Relaxed point defects in Sn2SeS (Cm)

Each is one defect in a periodic cell, named by the atoms that it adds and removes. Nearby atoms may have rearranged, and its site needn't be the most stable one. Unless it was free, the lattice is the bulk crystal's, which may come from another functional.

One interstitial Sn atom (S12Se12Sn25, charge +1, atomic moments summing to 0.6 μB), loosely relaxed in r2SCAN+rVV10:
49
Lattice="11.571 0 0.0636 -5.8131 -6.1259 8.7691 5.8131 -6.1259 -8.7691" pbc="T T T"
Sn 5.738 -6.13 -8.221
Se 14.584 -6.218 -7.857
Sn 8.638 -6.111 -5.871
S 5.326 -4.478 -5.823
S 5.384 -8.157 -5.584
S 11.21 -6.16 -5.51
Sn 5.756 -6.179 -3.895
Sn 11.609 -8.171 -3.848
Sn 11.575 -4.144 -3.6
Se 8.839 -4.078 -3.492
Se 8.903 -8.181 -3.378
Se 3.089 -6.118 -3.384
Sn 5.836 -2.107 -2.804
Sn 8.533 -10.245 -1.588
Sn 2.868 -8.154 -1.57
Sn 8.507 -6.094 -1.575
Sn 8.69 -2.062 -1.496
Sn 2.824 -4.086 -1.433
S 11.224 -1.997 -1.344
S 11.113 -10.345 -1.185
S 11.097 -5.954 -1.249
S 5.462 -8.17 -1.144
S 5.407 -4.105 -1.03
Sn 0.123 -8.145 0.087
Sn 5.867 -10.172 0.52
Sn -0.088 -4.05 0.527
Sn 5.831 -6.202 0.595
Se 8.748 -3.977 0.873
Sn 5.714 -2.077 0.882
Se 3.172 -10.211 1.015
Se 8.981 -8.165 0.959
Se 3.15 -6.156 1.019
Se 3.034 -2.057 0.989
Sn 8.483 -6.089 2.748
Sn 8.527 -10.239 2.772
S -0.53 -5.671 2.836
Sn 3.274 -8.176 2.888
Sn 2.831 -4.096 2.922
Sn 8.559 -2.031 2.868
Sn 0.391 -8.128 3.058
S 5.393 -4.059 3.236
S 5.734 -8.154 3.343
Sn -0.025 -4.041 4.815
Sn 5.788 -6.124 5.159
Se 3.036 -6.142 5.28
Se -2.628 -8.18 5.383
Se -2.681 -4.096 5.413
Sn -2.969 -6.119 7.302
S -0.381 -6.188 7.694

S in place of one Sn atom (S13Se12Sn23, charge +2), loosely relaxed in r2SCAN+rVV10:
48
Lattice="11.571 0 0.0636 -5.8131 -6.1259 8.7691 5.8131 -6.1259 -8.7691" pbc="T T T"
Se 14.974 -6.119 -7.852
Sn 8.679 -6.185 -5.913
Sn 14.512 -4.115 -5.787
S 11.232 -6.286 -5.625
S 5.575 -8.168 -5.484
S 5.478 -4.062 -5.454
Sn 11.551 -8.194 -3.901
Sn 5.807 -6.1 -3.729
Sn 11.508 -4.003 -3.736
Se 8.847 -8.163 -3.352
Se 3.057 -6.138 -3.39
Se 8.779 -4.17 -3.387
Sn 8.399 -10.189 -1.589
Sn 2.803 -8.137 -1.512
Sn 2.919 -4.075 -1.477
Sn 8.804 -2.117 -1.505
Sn 8.682 -6.15 -1.423
S 11.35 -2.413 -1.439
S 5.38 -8.194 -1.162
S 5.462 -4.095 -1.165
S 11.122 -10.111 -0.951
S 11.249 -6.22 -1.043
S 11.239 -11.825 0.137
Sn 5.791 -6.117 0.527
Sn 0.036 -4.104 0.454
Sn 5.691 -10.21 0.561
Sn 5.748 -1.977 0.583
Sn -0.075 -8.052 0.798
Se 3.016 -2.079 0.907
Se 3.08 -6.178 0.985
Se 8.889 -4.075 1.04
Se 3.012 -10.233 1.053
Se 8.797 -8.18 1.113
Sn 2.796 -4.104 2.818
Sn 2.789 -8.177 2.901
Sn 8.618 -6.082 2.947
Sn 8.828 -2.062 2.985
S 5.386 -4.076 3.15
S 5.375 -8.131 3.307
S -0.387 -6.129 3.258
Sn 5.79 -6.08 4.894
Sn -0.029 -8.161 5.022
Sn -0.051 -4.055 4.984
Se -2.753 -4.041 5.306
Se -2.767 -8.198 5.381
Se 3.1 -6.134 5.459
Sn -3.113 -6.122 7.241
S -0.523 -6.094 7.628

S in place of one Sn atom (S13Se12Sn23, charge +1, atomic moments summing to 0.7 μB), loosely relaxed in r2SCAN+rVV10:
48
Lattice="11.571 0 0.0636 -5.8131 -6.1259 8.7691 5.8131 -6.1259 -8.7691" pbc="T T T"
Se 15.017 -6.099 -7.821
Sn 8.624 -6.178 -5.916
Sn 14.495 -4.129 -5.784
S 11.173 -6.264 -5.62
S 5.558 -8.18 -5.5
S 5.464 -4.064 -5.435
Sn 11.571 -8.171 -3.927
Sn 5.826 -6.112 -3.75
Sn 11.523 -3.99 -3.678
Se 3.109 -6.147 -3.376
Se 8.795 -4.187 -3.403
Se 8.879 -8.183 -3.346
Sn 8.38 -10.21 -1.599
Sn 2.793 -8.148 -1.518
Sn 2.893 -4.086 -1.472
Sn 8.72 -2.119 -1.514
Sn 8.636 -6.16 -1.449
S 11.274 -2.388 -1.443
S 5.37 -8.196 -1.145
S 11.209 -6.213 -1.071
S 5.442 -4.092 -1.142
S 11.094 -10.108 -1.009
S 11.287 -11.779 0.148
Sn 0.042 -4.098 0.406
Sn 5.809 -6.114 0.53
Sn 5.717 -10.197 0.579
Sn 5.759 -1.963 0.603
Sn -0.041 -8.069 0.723
Se 3.031 -2.074 0.902
Se 3.105 -6.183 1.01
Se 3.04 -10.22 1.067
Se 8.84 -8.196 1.119
Se 8.913 -4.088 1.062
Sn 2.773 -4.1 2.805
Sn 2.801 -8.175 2.928
Sn 8.601 -6.11 2.934
Sn 8.809 -2.068 2.966
S 5.364 -4.071 3.154
S 5.384 -8.144 3.328
S -0.401 -6.145 3.263
Sn 5.802 -6.071 4.9
Sn -0.028 -8.158 5.014
Sn -0.034 -4.069 4.953
Se -2.724 -4.04 5.32
Se -2.753 -8.183 5.411
Se 3.114 -6.137 5.443
Sn -3.098 -6.114 7.265
S -0.507 -6.089 7.645

Se in place of one Sn atom (S12Se13Sn23, charge +2), loosely relaxed in r2SCAN+rVV10:
48
Lattice="11.571 0 0.0636 -5.8131 -6.1259 8.7691 5.8131 -6.1259 -8.7691" pbc="T T T"
Se 14.979 -6.162 -7.816
Sn 8.642 -6.173 -5.932
Sn 14.507 -4.142 -5.822
S 11.199 -6.25 -5.616
S 5.549 -8.172 -5.465
S 5.467 -4.049 -5.457
Sn 11.546 -8.184 -3.906
Sn 11.507 -4.043 -3.773
Sn 5.8 -6.093 -3.738
Se 3.051 -6.127 -3.388
Se 8.785 -4.168 -3.38
Se 8.836 -8.159 -3.335
Sn 8.51 -10.169 -1.519
Sn 2.793 -8.122 -1.507
Sn 2.891 -4.073 -1.48
Sn 8.787 -2.118 -1.501
Sn 8.687 -6.147 -1.413
S 11.35 -2.428 -1.405
S 5.378 -8.191 -1.168
S 5.441 -4.093 -1.162
S 11.194 -10.028 -0.993
S 11.253 -6.221 -1.024
Se 11.425 -11.96 0.04
Sn 5.704 -10.212 0.542
Sn 5.79 -6.114 0.519
Sn 0.018 -4.12 0.491
Sn 5.731 -1.988 0.572
Sn -0.071 -8.042 0.83
Se 3.001 -2.066 0.906
Se 3.027 -10.225 1.039
Se 3.084 -6.175 0.997
Se 8.8 -8.184 1.11
Se 8.875 -4.076 1.057
Sn 2.771 -4.1 2.821
Sn 2.79 -8.183 2.898
Sn 8.606 -6.087 2.955
Sn 8.807 -2.044 2.964
S 5.367 -4.063 3.147
S 5.374 -8.163 3.287
S -0.401 -6.127 3.269
Sn 5.788 -6.091 4.854
Sn -0.027 -8.151 5.025
Sn -0.06 -4.044 5.02
Se -2.788 -4.039 5.319
Se -2.771 -8.19 5.395
Se 3.113 -6.12 5.48
Sn -3.109 -6.105 7.201
S -0.544 -6.1 7.624

Se in place of one Sn atom (S12Se13Sn23, charge +1, atomic moments summing to 0.7 μB), loosely relaxed in r2SCAN+rVV10:
48
Lattice="11.571 0 0.0636 -5.8131 -6.1259 8.7691 5.8131 -6.1259 -8.7691" pbc="T T T"
Se 15.02 -6.146 -7.795
Sn 8.602 -6.161 -5.927
Sn 14.496 -4.16 -5.823
S 11.154 -6.233 -5.621
S 5.54 -8.185 -5.476
S 5.456 -4.056 -5.437
Sn 11.562 -8.158 -3.929
Sn 5.816 -6.11 -3.749
Sn 11.521 -4.03 -3.716
Se 8.859 -8.175 -3.351
Se 3.1 -6.133 -3.371
Se 8.795 -4.182 -3.4
Sn 8.464 -10.194 -1.554
Sn 2.789 -8.126 -1.5
Sn 8.631 -6.159 -1.453
Sn 2.875 -4.086 -1.462
Sn 8.707 -2.122 -1.506
S 11.269 -2.437 -1.417
S 5.373 -8.19 -1.15
S 11.152 -10.007 -1.071
S 11.204 -6.22 -1.055
S 5.429 -4.089 -1.134
Se 11.471 -11.91 -0.001
Sn 0.027 -4.129 0.442
Sn 5.81 -6.109 0.529
Sn 5.738 -10.191 0.571
Sn 5.746 -1.973 0.603
Sn -0.044 -8.065 0.753
Se 3.016 -2.059 0.906
Se 3.111 -6.18 1.023
Se 3.061 -10.209 1.057
Se 8.838 -8.196 1.12
Se 8.9 -4.092 1.076
Sn 2.753 -4.093 2.812
Sn 2.799 -8.179 2.927
Sn 8.591 -6.112 2.946
Sn 8.796 -2.045 2.941
S 5.349 -4.06 3.154
S 5.38 -8.165 3.32
S -0.416 -6.143 3.28
Sn 5.798 -6.076 4.874
Sn -0.03 -8.153 5.019
Sn -0.051 -4.063 4.991
Se -2.767 -4.035 5.338
Se -2.764 -8.174 5.435
Se 3.125 -6.129 5.466
Sn -3.08 -6.089 7.231
S -0.517 -6.089 7.65

Sn in place of one S atom (S11Se12Sn25, charge -2), loosely relaxed in r2SCAN+rVV10:
48
Lattice="11.571 0 0.0636 -5.8131 -6.1259 8.7691 5.8131 -6.1259 -8.7691" pbc="T T T"
Sn 5.86 -6.127 -8.159
Se 14.744 -6.13 -7.646
Sn 8.554 -6.14 -5.94
Sn 14.39 -8.127 -5.79
Sn 14.367 -4.112 -5.789
Sn 11.381 -6.166 -5.716
S 5.437 -8.207 -5.544
S 5.416 -4.049 -5.537
Sn 5.893 -6.111 -3.874
Sn 11.625 -4.051 -3.769
Sn 11.648 -8.246 -3.75
Se 3.096 -6.144 -3.55
Se 8.947 -8.215 -3.263
Se 8.921 -4.073 -3.289
Sn 2.735 -8.151 -1.633
Sn 2.715 -4.062 -1.624
Sn 8.609 -10.231 -1.429
Sn 8.66 -6.127 -1.425
Sn 8.582 -2.061 -1.432
S 5.332 -8.131 -1.299
S 5.305 -4.161 -1.341
S 11.216 -6.134 -1.109
S 11.18 -10.247 -1.03
S 11.168 -2.029 -1.04
Sn 5.792 -6.111 0.304
Sn 0.007 -8.167 0.543
Sn 0.021 -4.074 0.539
Sn 5.701 -10.227 0.626
Sn 5.757 -1.9 0.619
Se 3.043 -2.131 0.928
Se 2.997 -10.159 0.962
Se 8.88 -8.179 1.02
Se 3.117 -6.141 1.023
Se 8.896 -4.109 1.007
Sn 8.562 -6.118 2.848
Sn 2.833 -8.142 2.886
Sn 2.864 -4.099 2.877
S -0.428 -6.132 3.205
S 5.397 -8.159 3.284
S 5.417 -4.139 3.299
Sn 0.005 -8.162 4.916
Sn 0.042 -4.071 4.905
Sn 5.789 -6.141 4.952
Se -2.678 -8.107 5.394
Se 3.108 -6.157 5.449
Se -2.646 -4.141 5.398
Sn -3.012 -6.109 7.272
S -0.42 -6.084 7.671

Sn in place of one S atom (S11Se12Sn25, charge -1, atomic moments summing to 0.6 μB), relaxed in r2SCAN+rVV10:
48
Lattice="11.571 0 0.0636 -5.8131 -6.1259 8.7691 5.8131 -6.1259 -8.7691" pbc="T T T"
Sn 5.805 -6.124 -8.205
Se 14.711 -6.129 -7.671
Sn 8.457 -6.121 -6.111
Sn 14.451 -8.152 -5.805
Sn 11.299 -6.199 -5.67
S 5.463 -8.178 -5.528
S 5.416 -4.059 -5.516
Sn 5.837 -6.062 -3.793
Sn 11.646 -4.047 -3.768
Sn 11.703 -8.299 -3.748
Se 3.108 -6.155 -3.494
Se 8.995 -8.175 -3.297
Se 8.942 -4.096 -3.298
Sn 2.723 -8.16 -1.617
Sn 2.714 -4.066 -1.608
Sn 8.617 -10.186 -1.457
Sn 8.669 -6.123 -1.448
Sn 8.59 -2.075 -1.442
S 5.329 -4.163 -1.303
S 5.337 -8.167 -1.225
S 11.214 -6.131 -1.059
S 11.179 -10.233 -1.04
S 11.171 -2.036 -1.034
Sn 5.8 -6.117 0.371
Sn 5.692 -10.23 0.552
Sn -0.001 -8.16 0.579
Sn 0.02 -4.076 0.576
Sn 5.751 -1.922 0.567
Se 3.003 -10.138 0.924
Se 3.049 -2.144 0.893
Se 3.121 -6.133 1.037
Se 8.888 -4.096 1.036
Se 8.865 -8.189 1.055
Sn 2.846 -8.138 2.9
Sn 8.561 -6.115 2.885
Sn 2.873 -4.08 2.883
Sn 8.582 -10.214 2.96
S -0.419 -6.129 3.204
S 5.408 -8.167 3.287
S 5.432 -4.151 3.302
Sn 0.009 -8.141 4.922
Sn 0.061 -4.069 4.898
Sn 5.783 -6.155 4.963
Se -2.672 -8.132 5.378
Se -2.626 -4.125 5.379
Se 3.1 -6.149 5.468
Sn -3.042 -6.112 7.216
S -0.448 -6.094 7.625

Sn in place of one Se atom (S12Se11Sn25, charge -2), loosely relaxed in r2SCAN+rVV10:
48
Lattice="11.571 0 0.0636 -5.8131 -6.1259 8.7691 5.8131 -6.1259 -8.7691" pbc="T T T"
Sn 5.868 -6.157 -8.348
Sn 14.636 -6.16 -7.851
Sn 8.54 -6.124 -5.883
S 11.164 -6.119 -5.65
S 5.388 -8.22 -5.457
S 5.371 -4.035 -5.502
Sn 11.694 -8.131 -3.97
Sn 11.663 -4.055 -3.923
Sn 5.768 -6.106 -3.848
Se 8.971 -8.189 -3.398
Se 3.064 -6.13 -3.405
Se 8.935 -4.125 -3.44
Sn 8.607 -6.141 -1.602
Sn 2.796 -8.166 -1.528
Sn 2.813 -4.084 -1.518
Sn 8.536 -1.951 -1.465
Sn 8.563 -10.285 -1.413
S 5.356 -8.139 -1.178
S 5.372 -4.142 -1.185
S 11.165 -2.108 -1.208
S 11.182 -10.189 -1.149
S 11.183 -6.122 -1.129
Sn -0.001 -8.169 0.473
Sn 5.788 -6.115 0.493
Sn 0 -4.078 0.452
Sn 5.825 -10.187 0.613
Sn 5.872 -1.984 0.59
Se 3.102 -10.197 1.023
Se 8.875 -8.145 1.008
Se 3.091 -6.128 1.035
Se 3.144 -2.07 1.03
Se 8.883 -4.142 1.057
Sn 8.546 -10.211 2.851
Sn 2.771 -8.156 2.884
Sn 8.597 -6.152 2.895
Sn 2.771 -4.06 2.902
Sn 8.569 -2.065 2.888
S -0.411 -6.155 3.249
S 5.343 -8.115 3.266
S 5.352 -4.121 3.251
Sn 0.024 -8.189 4.952
Sn 5.78 -6.093 4.975
Sn -0.021 -4.09 4.964
Se 3.071 -6.111 5.413
Se -2.665 -8.141 5.495
Se -2.712 -4.136 5.473
Sn -2.962 -6.118 7.399
S -0.33 -6.092 7.741

Sn in place of one Se atom (S12Se11Sn25, charge -1, atomic moments summing to 0.6 μB), relaxed in r2SCAN+rVV10:
48
Lattice="11.571 0 0.0636 -5.8131 -6.1259 8.7691 5.8131 -6.1259 -8.7691" pbc="T T T"
Sn 5.944 -6.126 -8.519
Sn 14.711 -6.179 -7.789
Sn 8.566 -6.111 -5.847
S 11.165 -6.146 -5.613
S 5.352 -8.209 -5.503
S 5.373 -4.035 -5.496
Sn 11.623 -8.146 -3.908
Sn 5.763 -6.111 -3.874
Sn 11.638 -4.06 -3.902
Se 8.898 -8.19 -3.383
Se 3.084 -6.129 -3.375
Se 8.898 -4.119 -3.423
Sn 8.581 -6.125 -1.568
Sn 2.812 -8.166 -1.514
Sn 2.816 -4.077 -1.499
Sn 8.596 -1.959 -1.457
Sn 8.651 -10.271 -1.439
S 11.206 -2.117 -1.259
S 11.242 -10.148 -1.212
S 5.382 -4.096 -1.154
S 5.385 -8.174 -1.146
S 11.167 -6.123 -1.122
Sn -0.005 -8.134 0.495
Sn 5.801 -6.109 0.51
Sn -0.007 -4.074 0.455
Sn 5.787 -10.161 0.641
Sn 5.786 -2.029 0.643
Se 3.087 -10.209 1.039
Se 8.872 -8.159 1.011
Se 3.095 -6.136 1.023
Se 8.871 -4.142 1.032
Se 3.087 -2.065 1.031
Sn 8.555 -10.192 2.884
Sn 2.767 -8.154 2.89
Sn 8.604 -6.153 2.879
Sn 2.766 -4.084 2.886
Sn 8.524 -2.127 2.916
S 5.341 -8.141 3.246
S -0.408 -6.146 3.226
S 5.341 -4.103 3.244
Sn 5.795 -6.108 4.925
Sn -0.014 -4.076 4.927
Sn 0.012 -8.174 4.96
Se 3.095 -6.119 5.408
Se -2.689 -8.131 5.488
Se -2.713 -4.138 5.456
Sn -2.921 -6.107 7.343
S -0.348 -6.111 7.765
